Relaxed surfaces of NbCuGe (Pnma)

Miller indices refer to the conventional cell with roughly a = 6.3 Å, b = 3.8 Å, c = 7.5 Å. A slab's termination, or an adsorbate's site, needn't be the most stable one. Unless it was free, the lattice is the bulk crystal's, which may come from another functional.

A (210) slab (20 Cu, 20 Ge and 20 Nb atoms), relaxed in r2SCAN:
60
Lattice="7.4111 0 0 0 9.8254 0 0 0 26.0174" pbc="T T F"
Ge 4.669 0.503 7.281
Ge 6.447 5.415 7.281
Nb 6.086 2.801 7.856
Nb 5.03 7.713 7.856
Cu 4.16 4.852 8.033
Cu 6.956 9.765 8.033
Cu 3.284 2.275 8.23
Cu 0.422 7.187 8.23
Ge 0.991 1.74 8.541
Ge 2.715 6.653 8.541
Nb 1.106 4.428 8.736
Nb 2.6 9.341 8.736
Ge 4.627 3.341 9.877
Ge 6.489 8.254 9.877
Nb 4.884 0.637 10.063
Nb 6.233 5.55 10.063
Cu 6.993 2.725 10.429
Cu 4.124 7.637 10.429
Cu 0.516 0.219 10.641
Cu 3.19 5.131 10.641
Nb 2.499 2.248 11.092
Nb 1.207 7.161 11.092
Ge 0.97 4.485 11.342
Ge 2.736 9.398 11.342
Ge 6.463 1.246 12.247
Ge 4.653 6.159 12.247
Nb 4.874 3.488 12.524
Nb 6.243 8.401 12.524
Cu 4.206 0.687 12.861
Cu 6.911 5.599 12.861
Cu 0.5 2.923 13.157
Cu 3.205 7.835 13.157
Nb 1.169 0.121 13.493
Nb 2.537 5.034 13.493
Ge 2.758 2.363 13.771
Ge 0.948 7.276 13.771
Ge 6.442 4.037 14.675
Ge 4.675 8.95 14.675
Nb 6.204 1.361 14.926
Nb 4.913 6.274 14.926
Cu 4.221 3.391 15.377
Cu 6.896 8.303 15.377
Cu 3.287 0.885 15.588
Cu 0.418 5.797 15.588
Nb 1.179 2.972 15.954
Nb 2.527 7.885 15.954
Ge 0.922 0.268 16.14
Ge 2.784 5.181 16.14
Nb 6.306 4.094 17.281
Nb 4.811 9.007 17.281
Ge 4.696 1.869 17.477
Ge 6.42 6.782 17.477
Cu 6.989 1.335 17.787
Cu 4.128 6.247 17.787
Cu 3.251 3.67 17.984
Cu 0.455 8.582 17.984
Nb 2.381 0.809 18.162
Nb 1.325 5.721 18.162
Ge 0.964 3.107 18.737
Ge 2.742 8.019 18.737

A (112) slab (20 Cu, 20 Ge and 20 Nb atoms), relaxed in r2SCAN:
60
Lattice="7.394 0 0 3.7747 9.8233 0 0 0 25.7917" pbc="T T F"
Ge 2.027 4.86 7.426
Ge 6.46 7.225 7.364
Cu 7.859 9.121 7.593
Cu 1.284 2.541 7.799
Nb 4.029 6.53 8.04
Nb 6.034 1.7 8.134
Cu 4.195 3.759 8.084
Ge 3.4 1.499 8.236
Ge 10.136 8.849 8.222
Nb 6.862 4.613 8.326
Nb 5.257 9.469 8.42
Cu 8.667 6.883 8.573
Cu 6.161 7.182 9.811
Ge 7.655 2.667 9.959
Ge 4.84 5.143 10.024
Nb 2.214 4.564 10.189
Cu 6.943 0.367 10.319
Nb 8.028 9.409 10.28
Cu 2.38 1.656 10.509
Nb 5.018 2.491 10.541
Nb 3.389 7.387 10.634
Ge 8.206 6.742 10.963
Ge 5.45 9.184 11.002
Cu 6.939 4.7 11.128
Cu 4.222 5.114 12.301
Ge 5.728 0.607 12.351
Ge 2.951 3.09 12.356
Nb 7.779 2.427 12.667
Nb 6.15 7.274 12.775
Cu 8.874 8.164 12.784
Nb 3.132 0.434 13.017
Cu 4.182 9.366 13.008
Nb 8.896 5.281 13.125
Ge 6.33 4.617 13.435
Ge 3.553 7.1 13.441
Cu 5.06 2.593 13.491
Cu 2.343 3.007 14.663
Ge 1.076 0.966 14.829
Ge 7.606 8.347 14.789
Nb 5.892 0.321 15.158
Nb 4.264 5.217 15.251
Cu 6.901 6.052 15.283
Cu 9.733 7.341 15.473
Nb 5.028 8.122 15.512
Nb 7.067 3.143 15.603
Ge 4.441 2.564 15.767
Ge 9.02 5.041 15.833
Cu 3.12 0.526 15.981
Cu 0.615 0.825 17.219
Nb 7.799 8.062 17.372
Nb 2.42 3.095 17.465
Ge 5.881 6.209 17.556
Ge 10.314 8.682 17.569
Cu 5.086 3.948 17.707
Nb 3.247 6.007 17.658
Nb 5.252 1.177 17.752
Cu 7.997 5.166 17.993
Cu 5.197 8.41 18.199
Ge 2.821 0.483 18.428
Ge 7.254 2.847 18.366

A (101) slab (12 Cu, 12 Ge and 12 Nb atoms), relaxed in r2SCAN:
36
Lattice="3.7357 0 0 0 9.7797 0 0 0 28.4545" pbc="T T F"
Cu 0.934 2.198 7.513
Ge 2.802 7.042 7.501
Cu 0.934 5.756 8.118
Ge 2.802 0.931 8.353
Nb 2.802 3.72 8.624
Nb 0.934 8.654 8.621
Nb 0.934 1.963 10.222
Ge 0.934 4.674 10.239
Nb 2.802 6.696 10.18
Cu 2.802 9.552 10.541
Ge 0.934 8.257 11.307
Cu 2.802 3.802 11.438
Ge 2.802 1.549 12.226
Cu 0.934 6.009 12.268
Cu 0.934 0.261 12.944
Nb 2.802 7.854 13.316
Nb 0.934 3.061 13.518
Ge 2.802 5.124 13.453
Nb 2.802 1.102 14.936
Ge 0.934 8.819 15.002
Nb 0.934 6.089 15.138
Cu 2.802 3.903 15.51
Ge 0.934 2.615 16.228
Cu 2.802 7.934 16.187
Cu 0.934 0.361 17.016
Ge 2.802 5.686 17.147
Cu 0.934 4.391 17.913
Nb 2.802 2.2 18.233
Ge 2.802 9.269 18.216
Nb 0.934 7.247 18.275
Nb 0.934 0.443 19.831
Nb 2.802 5.289 19.834
Ge 0.934 3.233 20.101
Cu 2.802 8.187 20.336
Cu 2.802 1.966 20.941
Ge 0.934 6.901 20.953

A (012) slab (16 Cu, 16 Ge and 16 Nb atoms), relaxed in r2SCAN:
48
Lattice="6.3809 0 0 0 10.5236 0 0 0 24.5423" pbc="T T F"
Ge 1.717 6.433 7.547
Cu 2.328 8.688 7.581
Ge 4.704 9.272 7.566
Nb 3.312 1.042 7.78
Cu 4.142 6.833 7.922
Nb 3.031 4.213 8.184
Cu 1.09 2.399 8.633
Ge 5.092 2.671 8.727
Ge 1.297 10.477 8.793
Nb 6.29 5.017 8.901
Nb 0.084 8.011 9.149
Cu 5.409 0.319 9.316
Cu 2.155 6.311 9.995
Nb 3.312 9.029 10.095
Ge 4.522 6.52 10.24
Nb 3.084 1.497 10.444
Ge 1.799 3.938 10.425
Cu 4.239 4.132 10.618
Cu 0.967 10.26 11.188
Nb 6.245 2.394 11.424
Ge 1.362 7.914 11.584
Ge 4.965 0.015 11.656
Nb 0.074 5.475 11.832
Cu 5.35 8.173 11.805
Cu 2.16 3.634 12.738
Nb 3.265 6.332 12.711
Ge 1.774 1.268 12.886
Ge 4.553 3.893 12.959
Nb 3.055 9.413 13.118
Cu 4.157 1.547 13.354
Cu 1.048 7.675 13.924
Ge 4.989 7.869 14.117
Nb 6.274 10.31 14.099
Ge 1.332 5.288 14.302
Nb 0.122 2.778 14.448
Cu 5.345 5.496 14.547
Cu 2.218 0.965 15.226
Nb 3.275 3.796 15.394
Nb 3.099 6.79 15.642
Ge 4.487 1.33 15.749
Ge 1.902 9.136 15.815
Cu 4.28 9.408 15.91
Nb 6.221 7.594 16.359
Cu 0.952 4.974 16.62
Nb 0.122 0.241 16.763
Ge 1.514 2.535 16.976
Cu 5.519 3.119 16.962
Ge 4.907 5.374 16.995
